Relaxed point defects in V2GeAl5 (P4/mmm)

Each is one defect in a periodic cell, named by the atoms that it adds and removes. Nearby atoms may have rearranged, and its site needn't be the most stable one. Unless it was free, the lattice is the bulk crystal's, which may come from another functional.

One interstitial H atom (Al20Ge4HV8), relaxed in r2SCAN with the lattice free:
33
Lattice="-7.6014 0 0 19.0036 -7.4458 0 -19.0036 0 8.3094" pbc="T T T"
Ge 9.5 -5.614 0.013
Ge 13.3 -5.614 0.005
Al 3.789 -5.614 2.076
Al 7.609 -5.614 2.076
Al -1.902 -3.751 2.081
Al 1.898 -3.748 2.092
Al -3.803 -1.891 2.081
Al -0.002 -1.891 2.081
Al -9.504 -0.035 2.092
Al -5.703 -0.032 2.081
V -1.902 -5.614 4.134
V 1.898 -5.614 4.145
Al -3.808 -3.751 4.131
Al 0.003 -3.751 4.131
V -9.504 -1.901 4.136
V -5.703 -1.881 4.136
Al -15.21 -0.031 4.131
Al -11.399 -0.031 4.131
H -1.902 -5.614 5.812
Al -3.868 -5.614 6.217
Al 0.063 -5.614 6.217
Al -9.504 -3.698 6.207
Al -5.703 -3.725 6.184
Al -15.205 -1.891 6.185
Al -11.404 -1.891 6.185
Al -20.906 -0.085 6.207
Al -17.105 -0.058 6.184
V -15.214 -3.756 8.28
V -11.395 -3.756 8.28
Ge -20.906 -1.907 8.303
Ge -17.105 -1.876 8.303
V -22.797 -0.027 8.28
V -19.015 -0.027 8.28
